Relaxed surfaces of La3CuN3 (P4/mmm)

Miller indices refer to the conventional cell with roughly a = 3.8 Å, c = 8.8 Å. A slab's termination, or an adsorbate's site, needn't be the most stable one. Unless it was free, the lattice is the bulk crystal's, which may come from another functional.

A (110) slab (4 Cu, 12 La and 12 N atoms), relaxed in r2SCAN:
28
Lattice="5.3332 0 0 0 8.7255 0 0 0 23.6398" pbc="T T F"
La 0 0 7.903
La 2.667 2.443 7.894
Cu 0 4.363 7.939
La 2.667 6.283 7.894
N 2.667 0 7.99
N 0 2.477 8.001
N 0 6.248 8.001
N 2.667 2.486 10.333
N 2.667 6.239 10.333
N 0 0 10.395
Cu 2.667 4.363 10.407
La 2.667 0 10.52
La 0 2.568 10.485
La 0 6.158 10.485
La 0 0 13.12
N 2.667 0 13.245
La 2.667 2.568 13.155
Cu 0 4.363 13.233
La 2.667 6.158 13.155
N 0 2.486 13.307
N 0 6.239 13.307
N 0 0 15.65
N 2.667 2.477 15.639
N 2.667 6.248 15.639
La 2.667 0 15.737
La 0 2.443 15.746
Cu 2.667 4.363 15.701
La 0 6.283 15.746

A (001) slab (4 Cu, 12 La and 12 N atoms), relaxed in r2SCAN with the first 10 atoms held:
28
Lattice="3.7712 0 0 0 7.5423 0 0 0 30.6009" pbc="T T F"
La 0 0 14.055
N 1.886 1.886 14.055
La 0 3.771 14.055
N 1.886 5.657 14.055
N 0 0 16.545
N 0 3.771 16.545
La 1.886 1.886 16.584
La 1.886 5.657 16.584
Cu 0 0 18.418
Cu 0 3.771 18.418
La 1.349 2.092 7.533
La 2.423 5.863 7.533
N 3.35 3.572 7.832
N 0.421 7.343 7.832
Cu 3.62 3.748 9.674
Cu 0.152 7.519 9.674
La 1.939 1.877 11.517
La 1.833 5.648 11.517
N 0.013 0.025 11.555
N 3.758 3.796 11.555
La 1.886 1.886 20.184
La 1.885 5.657 20.184
N 0 0 20.318
N 0 3.771 20.318
N 1.886 1.885 22.502
N 1.885 5.656 22.502
La 0 0 22.663
La 0 3.771 22.663

A (210) slab (14 Cu, 42 La and 42 N atoms), relaxed in r2SCAN:
98
Lattice="8.7255 0 0 0 16.8651 0 0 0 27.4456" pbc="T T F"
La 2.321 0.575 7.881
La 6.404 0.575 7.881
N 0 0.507 8.089
La 0 6.663 8.649
Cu 4.363 6.588 8.788
La 0 15.018 8.822
N 2.487 15.24 8.807
Cu 4.363 15.176 8.792
N 6.239 15.24 8.807
N 2.465 6.535 8.909
N 6.26 6.535 8.909
La 2.454 4.259 9.484
La 6.271 4.259 9.484
N 0 4.455 9.557
La 2.479 12.638 9.705
La 6.247 12.638 9.705
N 0 12.642 9.775
N 2.476 1.559 10.111
Cu 4.363 1.618 10.112
N 6.249 1.559 10.111
La 0 1.645 10.336
La 0 10.215 10.479
N 2.485 10.307 10.585
Cu 4.363 10.28 10.55
N 6.24 10.307 10.585
N 0 7.617 10.95
La 2.531 7.686 11.028
La 6.194 7.686 11.028
N 0 15.968 11.178
La 2.556 16.007 11.256
La 6.169 16.007 11.256
N 2.493 4.968 11.905
Cu 4.363 4.991 11.936
N 6.233 4.968 11.905
La 0 5.08 11.993
N 2.491 13.467 12.033
N 6.235 13.467 12.033
Cu 4.363 13.486 12.082
La 0 13.508 12.185
N 0 2.524 12.795
La 2.556 2.517 12.805
La 6.17 2.517 12.805
N 0 10.889 12.884
La 2.554 10.928 13.009
La 6.171 10.928 13.009
La 0 0 13.723
N 2.484 0 13.723
Cu 4.363 0 13.723
N 6.242 0 13.723
La 0 8.433 13.723
N 2.481 8.433 13.723
Cu 4.363 8.433 13.723
N 6.245 8.433 13.723
La 2.554 5.937 14.437
La 6.171 5.937 14.437
N 0 5.976 14.561
La 2.556 14.348 14.641
La 6.17 14.348 14.641
N 0 14.341 14.651
La 0 3.357 15.261
N 2.491 3.398 15.412
Cu 4.363 3.379 15.363
N 6.235 3.398 15.412
La 0 11.785 15.452
N 2.493 11.897 15.541
Cu 4.363 11.874 15.509
N 6.233 11.897 15.541
La 2.556 0.858 16.19
La 6.169 0.858 16.19
N 0 0.897 16.268
La 2.531 9.179 16.417
La 6.194 9.179 16.417
N 0 9.248 16.495
N 2.485 6.558 16.861
Cu 4.363 6.585 16.896
N 6.24 6.558 16.861
La 0 6.65 16.967
La 0 15.22 17.11
Cu 4.363 15.247 17.334
N 2.476 15.306 17.334
N 6.249 15.306 17.334
N 0 4.223 17.671
La 2.479 4.227 17.74
La 6.247 4.227 17.74
N 0 12.41 17.889
La 2.454 12.606 17.961
La 6.271 12.606 17.961
N 2.465 10.33 18.536
N 6.26 10.33 18.536
N 2.487 1.625 18.638
N 6.239 1.625 18.638
La 0 1.847 18.624
Cu 4.363 1.689 18.653
Cu 4.363 10.278 18.657
La 0 10.202 18.797
N 0 16.358 19.357
La 2.321 16.29 19.565
La 6.404 16.29 19.565
